Relaxed surfaces of HfZr3N4 (Pm-3m)

Miller indices refer to the conventional cell with roughly a = 4.6 Å. A slab's termination, or an adsorbate's site, needn't be the most stable one. Unless it was free, the lattice is the bulk crystal's, which may come from another functional.

A (100) slab (3 Hf, 12 N and 9 Zr atoms), relaxed in r2SCAN with the first 8 atoms held:
24
Lattice="4.5711 0 0 0 4.5711 0 0 0 26.4277" pbc="T T F"
Hf 0 0 12.071
N 2.286 0 12.071
N 0 2.286 12.071
Zr 2.286 2.286 12.071
N 0 0 14.357
Zr 2.286 0 14.357
Zr 0 2.286 14.357
N 2.286 2.286 14.357
N 2.286 0 7.444
N 0 2.286 7.444
Hf 0 0 7.646
Zr 2.286 2.286 7.624
N 0 0 9.773
Zr 2.286 0 9.819
Zr 0 2.286 9.819
N 2.286 2.286 9.772
Hf 0 0 16.603
Zr 2.286 2.286 16.614
N 2.286 0 16.653
N 0 2.286 16.653
Zr 2.286 0 18.802
Zr 0 2.286 18.802
N 0 0 18.934
N 2.286 2.286 19

A (310) slab (8 Hf, 32 N and 24 Zr atoms), relaxed in r2SCAN with the first 24 atoms held:
64
Lattice="4.5711 0 0 0 14.4551 0 0 0 25.8413" pbc="T T F"
Zr 0 4.337 11.114
N 2.286 4.337 11.114
Hf 0 11.564 11.114
N 2.286 11.564 11.114
N 0 2.168 11.837
Zr 2.286 2.168 11.837
N 0 9.396 11.837
Zr 2.286 9.396 11.837
Zr 0 0 12.559
N 2.286 0 12.559
Hf 0 7.228 12.559
N 2.286 7.228 12.559
N 0 5.059 13.282
Zr 2.286 5.059 13.282
N 0 12.287 13.282
Zr 2.286 12.287 13.282
Hf 0 2.891 14.005
N 2.286 2.891 14.005
Zr 0 10.119 14.005
N 2.286 10.119 14.005
N 0 0.723 14.728
Zr 2.286 0.723 14.728
N 0 7.95 14.728
Zr 2.286 7.95 14.728
N 0 7.762 7.524
Zr 2.286 0.547 7.638
N 0 0.612 7.559
Zr 2.286 7.767 7.633
N 2.286 12.985 8.124
N 2.286 5.763 8.164
Zr 0 13.021 8.349
Hf 0 5.79 8.396
N 0 3.63 8.903
Zr 2.286 3.725 9.038
N 0 10.874 8.978
Zr 2.286 10.954 9.02
Hf 0 1.559 9.54
Zr 0 8.765 9.54
N 2.286 1.477 9.598
N 2.286 8.7 9.601
Zr 2.286 6.519 10.408
N 0 6.55 10.407
Zr 2.286 13.745 10.394
N 0 13.757 10.396
N 2.286 5.744 15.437
Zr 0 5.774 15.423
Hf 0 12.991 15.416
N 2.286 12.967 15.448
N 0 3.597 16.236
N 0 10.823 16.232
Zr 2.286 3.509 16.292
Zr 2.286 10.736 16.296
Zr 0 1.334 16.817
Hf 0 8.564 16.789
N 2.286 1.423 16.938
N 2.286 8.657 16.921
Zr 2.286 6.508 17.473
Zr 2.286 13.72 17.477
N 0 13.708 17.627
N 0 6.532 17.679
Hf 0 4.531 18.168
Zr 0 11.714 18.212
N 2.286 4.487 18.318
N 2.286 11.708 18.337

A (110) slab (4 Hf, 16 N and 12 Zr atoms), relaxed in r2SCAN:
32
Lattice="4.5711 0 0 0 6.4645 0 0 0 27.929" pbc="T T F"
N 0 4.8 7.607
Zr 2.286 4.829 7.718
N 2.286 3.297 9.103
Zr 0 6.422 9.124
N 2.286 6.402 9.068
Hf 0 3.297 9.169
Zr 2.286 1.611 10.588
N 0 4.856 10.721
N 0 1.618 10.76
Zr 2.286 4.855 10.825
Hf 0 0.017 12.333
N 2.286 0.041 12.34
Zr 0 3.227 12.348
N 2.286 3.201 12.338
Zr 2.286 1.621 13.938
N 0 1.62 13.955
N 0 4.852 13.974
Zr 2.286 4.854 13.991
Hf 0 3.249 15.596
N 2.286 3.273 15.589
N 2.286 6.434 15.591
Zr 0 6.459 15.581
Zr 2.286 1.622 17.104
N 0 1.624 17.208
N 0 4.85 17.169
Zr 2.286 4.844 17.341
Hf 0 0.065 18.76
N 2.286 0.065 18.826
Zr 0 3.19 18.805
N 2.286 3.17 18.861
Zr 2.286 1.597 20.211
N 0 1.568 20.322

A (210) slab (5 Hf, 20 N and 15 Zr atoms), relaxed in r2SCAN with the first 16 atoms held:
40
Lattice="4.5711 0 0 0 10.2213 0 0 0 24.1992" pbc="T T F"
N 0 0 10.566
Zr 2.286 0 10.566
Zr 0 5.111 10.566
N 2.286 5.111 10.566
N 0 3.066 11.589
Zr 2.286 3.066 11.589
Hf 0 8.177 11.589
N 2.286 8.177 11.589
Zr 0 1.022 12.611
N 2.286 1.022 12.611
N 0 6.133 12.611
Zr 2.286 6.133 12.611
Hf 0 4.089 13.633
N 2.286 4.089 13.633
N 0 9.199 13.633
Zr 2.286 9.199 13.633
N 2.286 6.029 7.535
Zr 2.286 0.941 7.648
N 0 0.956 7.572
Hf 0 6.045 7.68
N 0 4.147 8.498
N 2.286 9.268 8.495
Zr 2.286 4.155 8.593
Zr 0 9.261 8.575
Hf 0 2.13 9.431
Zr 2.286 7.243 9.428
N 2.286 2.028 9.536
N 0 7.133 9.548
N 0 2.071 14.646
N 2.286 7.178 14.662
Zr 2.286 1.978 14.776
Zr 0 7.081 14.784
Zr 2.286 5.055 15.623
Hf 0 10.167 15.591
N 0 5.024 15.651
N 2.286 10.162 15.672
Zr 0 3.134 16.564
Zr 2.286 8.277 16.56
N 2.286 3.184 16.678
N 0 8.339 16.658

A (311) slab (8 Hf, 32 N and 24 Zr atoms), relaxed in r2SCAN with the first 20 atoms held:
64
Lattice="6.4645 0 0 3.2323 10.7202 0 0 0 26.0259" pbc="T T F"
N 3.232 2.924 11.635
N 6.465 2.924 11.635
N 4.848 8.284 11.635
N 8.081 8.284 11.635
Zr 1.616 1.462 12.324
Zr 4.848 1.462 12.324
Hf 3.232 6.822 12.324
Zr 6.465 6.822 12.324
N 0 0 13.013
N 3.232 0 13.013
N 1.616 5.36 13.013
N 4.848 5.36 13.013
Zr 3.232 3.898 13.702
Hf 6.465 3.898 13.702
Zr 4.848 9.258 13.702
Zr 8.081 9.258 13.702
N 1.616 2.436 14.391
N 4.848 2.436 14.391
N 3.232 7.796 14.391
N 6.465 7.796 14.391
N 6.469 0.774 7.728
N 8.115 6.078 7.711
Hf 3.181 4.89 8.336
Zr 6.512 4.898 8.293
Zr 4.799 10.269 8.286
Zr 8.138 10.26 8.302
N 1.625 3.427 8.903
N 4.848 3.411 8.88
N 3.244 8.799 8.883
N 6.462 8.808 8.918
Hf 6.453 1.992 9.414
Zr 8.067 7.346 9.407
Zr 3.245 2.034 9.589
Zr 4.857 7.399 9.571
N 1.612 0.488 10.232
N 4.858 0.508 10.227
N 3.217 5.853 10.241
N 6.478 5.873 10.215
Zr 1.605 4.393 10.99
Zr 4.861 4.387 10.978
Hf 6.472 9.746 10.981
Zr 3.229 9.757 10.98
Hf 3.235 0.962 15.038
Zr 4.848 6.324 15.035
Zr 8.074 6.33 15.046
Zr 6.458 0.971 15.055
N 6.446 4.845 15.787
N 3.243 4.868 15.807
N 4.864 10.23 15.794
N 8.062 10.211 15.796
Hf 3.221 8.677 16.431
Zr 1.603 3.321 16.457
Zr 4.857 3.374 16.622
Zr 6.475 8.742 16.605
N 3.226 1.9 17.08
N 4.831 7.294 17.114
N 8.094 7.31 17.138
N 6.47 1.933 17.17
Zr 1.659 0.448 17.74
Zr 4.804 0.455 17.723
Zr 3.276 5.819 17.747
Hf 6.409 5.84 17.67
N 4.88 4.648 18.315
N 6.464 9.982 18.33
